Relaxed point defects in P4N3Cl11 (R3)

Each is one defect in a periodic cell, named by the atoms that it adds and removes. Nearby atoms may have rearranged, and its site needn't be the most stable one. Unless it was free, the lattice is the bulk crystal's, which may come from another functional.

Si in place of one P atom (Cl33N9P11Si, charge -1), loosely relaxed in r2SCAN+rVV10:
54
Lattice="5.2991 9.1783 0 10.5982 0 0 0 0 -14.1693" pbc="T T T"
Cl 6.579 5.674 -14.152
Cl 6.879 0.558 -14.096
Cl 2.295 2.883 -14.096
P 10.91 2.841 -13.991
P 7.554 7.395 -13.99
P 13.205 8.041 -13.975
N 10.276 1.455 -13.725
N 14.724 8.165 -13.726
N 6.69 8.653 -13.741
Cl 10.414 4.077 -12.529
Cl 12.376 7.009 -12.511
Cl 8.823 7.175 -12.49
Cl 5.191 3.127 -11.447
Cl 8.702 1.432 -10.889
Cl 2.21 0.892 -10.817
Cl 4.972 6.88 -10.74
Cl 10.576 6.121 -10.149
Cl 12.22 3.682 -9.459
Cl 11.875 8.765 -9.453
P 5.275 3.089 -9.431
Cl 7.667 5.942 -9.377
P 7.565 1.297 -9.24
P 2.617 1.986 -9.185
P 5.702 5.941 -9.118
N 6.707 2.553 -9.009
N 4.13 2.113 -8.902
N 5.037 4.568 -8.889
Cl 8.825 1.019 -7.754
Cl 1.711 1.068 -7.696
Cl 5.325 7.162 -7.619
Cl 10.764 6.248 -6.698
Cl 7.567 3.936 -6.226
Cl 3.572 4.544 -6.071
Cl 4.857 0.687 -6.038
Cl 10.528 0.176 -5.4
Cl 7.576 0.033 -4.583
Cl 12.103 2.72 -4.578
P 10.687 6.106 -4.648
P 13.047 4.462 -4.416
Si 8.018 4.855 -4.449
Cl 6.898 6.572 -4.438
P 10.908 9.009 -4.389
N 9.635 5.064 -4.213
N 12.189 5.719 -4.185
N 10.386 7.594 -4.106
Cl 7.25 3.641 -3.004
Cl 5.066 1.035 -2.92
Cl 3.752 4.249 -2.948
Cl 15.853 9.168 -2.09
Cl 10.286 3.739 -1.477
Cl 12.745 7.058 -1.474
Cl 8.688 7.507 -1.448
Cl 5.187 3.008 -0.403
P 15.862 9.155 -0.071

Si in place of one P atom (Cl33N9P11Si, charge +1), loosely relaxed in r2SCAN+rVV10:
54
Lattice="5.2991 9.1783 0 10.5982 0 0 0 0 -14.1693" pbc="T T T"
Cl 6.87 0.551 -14.083
Cl 2.207 2.943 -14.057
Cl 6.654 5.716 -14.125
P 15.848 9.172 -14.033
P 13.18 8.037 -13.864
P 10.846 2.868 -13.781
P 7.577 7.446 -13.841
N 14.696 8.173 -13.589
N 10.252 1.465 -13.512
N 6.671 8.662 -13.538
Cl 12.314 7.052 -12.395
Cl 8.856 7.176 -12.371
Cl 10.441 4.081 -12.286
Cl 5.257 2.888 -11.584
Cl 4.965 6.654 -11.075
Cl 2.103 0.847 -10.867
Cl 8.725 1.316 -10.905
Cl 10.573 6.081 -9.946
P 5.277 2.935 -9.576
P 5.574 5.813 -9.388
Cl 7.549 5.946 -9.428
P 7.63 1.257 -9.255
Cl 12.059 8.661 -9.273
P 2.63 1.807 -9.216
Cl 12.158 3.473 -9.244
N 6.712 2.477 -9.06
N 4.972 4.424 -9.104
N 4.151 1.951 -9.02
Cl 4.95 7.047 -7.972
Cl 8.976 1.238 -7.788
Cl 1.922 0.684 -7.735
Cl 10.736 6.357 -6.788
Cl 7.396 4.167 -6.341
Cl 5.274 0.949 -6.114
Cl 3.254 4.293 -6.119
Cl 5.527 8.133 -5.023
P 10.674 6.346 -4.784
Cl 11.676 2.561 -4.656
Cl 7.411 7.189 -4.721
Si 7.859 5.021 -4.601
Cl 7.891 0.323 -4.485
P 12.741 4.252 -4.466
P 5.903 0.086 -4.433
N 9.303 5.697 -4.289
N 11.903 5.511 -4.217
N 10.733 7.828 -4.237
Cl 6.878 4.23 -3.076
Cl 3.372 3.932 -2.971
Cl 5.335 1.222 -2.944
Cl 10.587 0.037 -1.898
Cl 12.782 7.004 -1.355
Cl 8.708 7.686 -1.304
Cl 10.075 3.753 -1.237
Cl 5.134 3.114 -0.627

Si in place of one P atom (Cl33N9P11Si, atomic moments summing to 0.8 μB), loosely relaxed in r2SCAN+rVV10:
54
Lattice="5.2991 9.1783 0 10.5982 0 0 0 0 -14.1693" pbc="T T T"
Cl 6.891 0.515 -14.086
Cl 2.264 2.902 -14.099
Cl 6.648 5.722 -14.129
P 10.883 2.861 -13.954
P 7.598 7.453 -13.959
P 13.233 8.011 -13.956
N 10.265 1.469 -13.692
N 14.747 8.164 -13.696
N 6.71 8.692 -13.706
Cl 10.404 4.079 -12.474
Cl 12.41 6.973 -12.497
Cl 8.863 7.24 -12.459
Cl 5.227 3.11 -11.47
Cl 8.717 1.412 -10.882
Cl 2.196 0.9 -10.835
Cl 4.962 6.851 -10.785
Cl 10.588 6.111 -10.09
P 5.288 3.071 -9.45
Cl 12.207 3.642 -9.385
Cl 7.649 5.956 -9.379
Cl 11.904 8.748 -9.434
P 7.579 1.287 -9.246
P 2.631 1.955 -9.196
P 5.684 5.928 -9.161
N 6.719 2.541 -9.014
N 4.145 2.089 -8.934
N 5.037 4.548 -8.917
Cl 8.848 1.048 -7.759
Cl 1.788 0.965 -7.719
Cl 5.258 7.131 -7.664
Cl 10.72 6.192 -6.716
Cl 7.563 4 -6.267
Cl 4.921 0.724 -6.095
Cl 3.502 4.492 -6.125
Cl 10.591 0.052 -5.307
P 10.663 6.124 -4.676
Cl 7.583 0.104 -4.538
Cl 12.09 2.678 -4.549
Si 7.954 4.882 -4.467
P 13.017 4.438 -4.45
Cl 6.825 6.595 -4.41
P 10.916 9.046 -4.431
N 9.552 5.164 -4.168
N 12.134 5.67 -4.209
N 10.424 7.621 -4.168
Cl 7.211 3.616 -3.058
Cl 5 1.056 -2.984
Cl 3.746 4.269 -3.004
Cl 10.564 0.004 -2.05
Cl 10.235 3.761 -1.428
Cl 12.785 7.02 -1.45
Cl 8.721 7.571 -1.421
Cl 5.223 3.045 -0.437
P 15.873 9.17 -0.034

S in place of one P atom (Cl33N9P11S, charge +1), loosely relaxed in r2SCAN+rVV10:
54
Lattice="5.2991 9.1783 0 10.5982 0 0 0 0 -14.1693" pbc="T T T"
P 0.056 0.048 -14.078
Cl 6.992 0.508 -14.127
Cl 2.308 2.987 -14.089
P 10.925 2.925 -13.863
Cl 6.829 5.815 -13.939
P 13.329 8.018 -13.855
P 7.723 7.575 -13.814
N 10.329 1.529 -13.587
N 14.836 8.209 -13.577
N 6.795 8.783 -13.564
Cl 10.513 4.157 -12.386
Cl 12.466 7.062 -12.368
Cl 9.035 7.396 -12.364
Cl 5.352 2.985 -11.507
Cl 5.02 6.749 -10.955
Cl 2.159 0.929 -10.864
Cl 8.748 1.46 -10.839
Cl 10.633 6.13 -9.985
P 5.312 3.02 -9.474
Cl 7.613 5.963 -9.374
Cl 12.211 3.59 -9.312
P 5.637 5.893 -9.273
Cl 12.07 8.738 -9.308
P 7.653 1.327 -9.183
P 2.645 1.905 -9.204
N 4.168 2.032 -8.981
N 5.007 4.507 -9.007
N 6.733 2.544 -8.942
Cl 5.086 7.137 -7.849
Cl 1.859 0.841 -7.74
Cl 8.966 1.217 -7.711
Cl 10.383 5.951 -6.796
Cl 5.058 0.614 -6.297
Cl 3.291 4.502 -6.22
Cl 7.337 3.947 -6.059
Cl 5.443 8.902 -5.177
P 10.479 6.076 -4.805
Cl 6.727 6.935 -4.776
Cl 12.885 8.858 -4.674
Cl 11.962 2.581 -4.635
P 12.825 4.361 -4.552
P 10.905 8.92 -4.605
S 7.816 5.059 -4.384
N 11.883 5.556 -4.296
N 10.205 7.567 -4.341
N 9.32 5.109 -4.169
Cl 5.146 1.019 -3.184
Cl 3.548 4.246 -3.105
Cl 6.821 4.024 -2.674
Cl 0.065 0.03 -1.926
Cl 10.209 3.788 -1.339
Cl 12.947 6.931 -1.311
Cl 8.779 7.713 -1.329
Cl 5.616 3.182 -0.868

S in place of one P atom (Cl33N9P11S, charge -1), loosely relaxed in r2SCAN+rVV10:
54
Lattice="5.2991 9.1783 0 10.5982 0 0 0 0 -14.1693" pbc="T T T"
Cl 2.175 2.839 -14.134
P 15.784 9.098 -14.115
Cl 6.835 0.534 -14.039
Cl 6.545 5.601 -14.031
P 7.481 7.34 -14
P 13.12 7.997 -13.899
P 10.806 2.771 -13.838
N 14.641 8.089 -13.651
N 6.616 8.576 -13.66
N 10.222 1.37 -13.518
Cl 8.91 7.181 -12.65
Cl 12.249 6.98 -12.448
Cl 10.429 4.003 -12.338
Cl 5.11 3.055 -11.41
Cl 8.652 1.404 -10.777
Cl 4.465 6.795 -10.778
Cl 2.101 0.926 -10.732
Cl 10.465 6.149 -10.11
Cl 7.367 6.135 -9.824
P 5.195 3.073 -9.392
Cl 11.822 8.744 -9.395
Cl 12.111 3.672 -9.324
P 5.48 5.972 -9.265
P 7.487 1.289 -9.155
P 2.53 1.984 -9.082
N 6.614 2.533 -8.947
N 4.974 4.565 -8.89
N 4.045 2.122 -8.824
Cl 8.735 1.02 -7.656
Cl 5.223 7.198 -7.746
Cl 1.673 1.015 -7.597
Cl 8.582 4.626 -7.264
Cl 11.221 6.468 -6.686
Cl 4.961 0.72 -5.952
Cl 3.561 4.475 -6.011
Cl 5.328 9.15 -5.277
Cl 7.194 6.568 -5.065
S 8.282 4.772 -4.979
P 10.854 6.172 -4.726
Cl 1.553 2.645 -4.462
N 9.714 5.083 -4.515
Cl 12.961 9.144 -4.541
P 13.099 4.387 -4.318
P 10.994 9.009 -4.311
N 12.202 5.621 -4.067
N 10.452 7.577 -4.081
Cl 3.808 4.198 -2.871
Cl 5.203 1.02 -2.823
Cl 7.306 4.192 -2.843
Cl 10.46 0.009 -1.968
Cl 8.414 7.455 -1.581
Cl 12.658 7.024 -1.408
Cl 9.973 3.615 -1.256
Cl 5.1 2.931 -0.363

S in place of one P atom (Cl33N9P11S, charge -3), loosely relaxed in r2SCAN+rVV10:
54
Lattice="5.2991 9.1783 0 10.5982 0 0 0 0 -14.1693" pbc="T T T"
Cl 2.466 2.923 -14.063
P 13.268 8.2 -14.078
P 11.073 2.954 -13.897
P 7.633 7.499 -13.918
N 14.776 8.321 -13.807
N 10.393 1.577 -13.702
N 6.749 8.74 -13.662
Cl 12.411 7.181 -12.608
Cl 8.808 7.189 -12.354
Cl 10.672 4.118 -12.337
Cl 5.122 3.08 -11.556
Cl 1.953 0.933 -10.874
Cl 8.739 1.489 -10.947
Cl 5.166 6.842 -10.487
Cl 10.706 6.183 -10.107
P 5.174 3.04 -9.517
Cl 12.074 8.71 -9.453
Cl 12.181 3.668 -9.365
Cl 7.78 5.835 -9.378
P 7.594 1.336 -9.298
P 2.526 1.924 -9.227
N 4.054 1.984 -9.059
N 6.615 2.491 -9.141
N 4.882 4.47 -8.962
P 5.907 5.629 -8.6
Cl 8.854 1.244 -7.78
Cl 1.653 0.974 -7.732
Cl 5.238 7.168 -7.476
Cl 6.721 4.689 -6.835
Cl 10.229 5.871 -6.446
Cl 4.727 0.425 -6.298
Cl 3.221 4.638 -6.153
Cl 10.468 0.25 -5.461
Cl 12.791 8.917 -4.989
Cl 11.923 2.705 -4.578
P 10.848 8.908 -4.595
P 12.845 4.461 -4.411
P 10.418 6.03 -4.369
N 10.256 7.603 -4.061
N 11.965 5.666 -4.045
Cl 6.945 6.817 -4.029
S 7.876 4.755 -3.609
N 9.458 5.152 -3.539
Cl 5.206 1.162 -3.279
Cl 8.344 2.355 -3.138
Cl 3.688 4.237 -3.065
Cl 0.178 0.122 -2.072
Cl 12.84 7.173 -1.569
Cl 10.461 3.995 -1.294
Cl 8.885 7.724 -1.279
Cl 5.317 3.142 -0.632
P 0.069 0.104 -0.074
Cl 6.938 0.707 -0.087
Cl 6.701 5.787 -0.089

S in place of one P atom (Cl33N9P11S, charge -2, atomic moments summing to 0.7 μB), loosely relaxed in r2SCAN+rVV10:
54
Lattice="5.2991 9.1783 0 10.5982 0 0 0 0 -14.1693" pbc="T T T"
Cl 2.48 2.916 -14.067
P 13.268 8.2 -14.039
P 11.097 2.945 -13.867
P 7.648 7.499 -13.899
N 14.777 8.319 -13.769
N 10.405 1.577 -13.675
N 6.753 8.732 -13.657
Cl 12.4 7.201 -12.57
Cl 10.699 4.13 -12.333
Cl 8.795 7.166 -12.324
Cl 5.094 3.066 -11.556
Cl 1.987 0.917 -10.866
Cl 8.764 1.448 -10.924
Cl 5.196 6.872 -10.388
Cl 10.692 6.155 -10.084
P 5.177 3.024 -9.518
Cl 12.071 8.695 -9.42
P 7.598 1.318 -9.292
Cl 12.159 3.623 -9.327
Cl 7.793 5.824 -9.314
P 2.537 1.896 -9.209
N 6.623 2.481 -9.165
N 4.063 1.978 -9.026
N 4.889 4.463 -8.976
P 5.89 5.641 -8.63
Cl 8.845 1.241 -7.762
Cl 1.685 0.911 -7.727
Cl 5.273 7.105 -7.39
Cl 6.716 4.563 -6.82
Cl 10.212 5.954 -6.529
Cl 4.769 0.533 -6.24
Cl 3.219 4.582 -6.186
Cl 10.457 0.196 -5.351
Cl 12.796 8.953 -4.891
Cl 11.856 2.709 -4.611
P 10.846 8.967 -4.553
P 12.815 4.444 -4.469
P 10.445 6.107 -4.515
N 11.946 5.683 -4.158
N 10.227 7.629 -4.103
Cl 6.959 6.807 -4.017
S 7.915 4.783 -3.854
N 9.439 5.137 -3.777
Cl 5.18 1.151 -3.177
Cl 8.262 2.521 -3.221
Cl 3.608 4.23 -3.075
Cl 0.137 0.139 -2.053
Cl 12.847 7.164 -1.53
Cl 10.475 3.964 -1.283
Cl 8.929 7.76 -1.237
Cl 5.327 3.181 -0.711
Cl 6.955 0.715 -0.078
Cl 6.727 5.787 -0.125
P 0.067 0.1 -0.046

S in place of one P atom (Cl33N9P11S, atomic moments summing to 0.8 μB), loosely relaxed in r2SCAN+rVV10:
54
Lattice="5.2991 9.1783 0 10.5982 0 0 0 0 -14.1693" pbc="T T T"
P 10.588 0.032 -14.156
Cl 6.916 0.533 -14.103
Cl 2.232 2.978 -14.133
P 10.856 2.91 -13.915
P 7.621 7.511 -13.868
P 13.251 8.032 -13.914
Cl 6.703 5.769 -13.838
N 14.762 8.198 -13.655
N 10.269 1.507 -13.649
N 6.722 8.747 -13.638
Cl 8.995 7.395 -12.467
Cl 10.443 4.114 -12.41
Cl 12.406 7.032 -12.443
Cl 5.247 2.997 -11.47
Cl 2.138 0.896 -10.8
Cl 8.725 1.384 -10.846
Cl 4.85 6.805 -10.833
Cl 10.59 6.112 -10.04
Cl 7.588 5.957 -9.565
P 5.283 3.015 -9.448
Cl 11.962 8.715 -9.385
Cl 12.201 3.607 -9.346
P 7.604 1.271 -9.196
P 2.615 1.913 -9.151
P 5.634 5.894 -9.235
N 6.714 2.51 -8.98
N 5.015 4.504 -8.962
N 4.138 2.04 -8.924
Cl 1.794 0.917 -7.664
Cl 8.88 1.053 -7.715
Cl 5.262 7.102 -7.724
Cl 10.606 6.147 -6.792
Cl 7.701 4.21 -6.591
Cl 3.347 4.48 -6.195
Cl 5.018 0.714 -6.132
Cl 5.314 9.103 -5.283
P 10.608 6.141 -4.79
Cl 6.977 6.721 -4.78
Cl 11.976 2.622 -4.61
S 7.967 4.895 -4.576
Cl 12.918 9.037 -4.609
P 12.898 4.372 -4.506
P 10.943 8.993 -4.47
N 9.445 5.122 -4.292
N 11.999 5.602 -4.248
N 10.312 7.599 -4.242
Cl 3.647 4.224 -3.09
Cl 5.137 1.012 -2.999
Cl 6.82 3.838 -2.264
Cl 10.597 0.023 -2.001
Cl 10.152 3.79 -1.375
Cl 12.822 7.002 -1.394
Cl 8.616 7.541 -1.421
Cl 5.22 3.074 -0.464
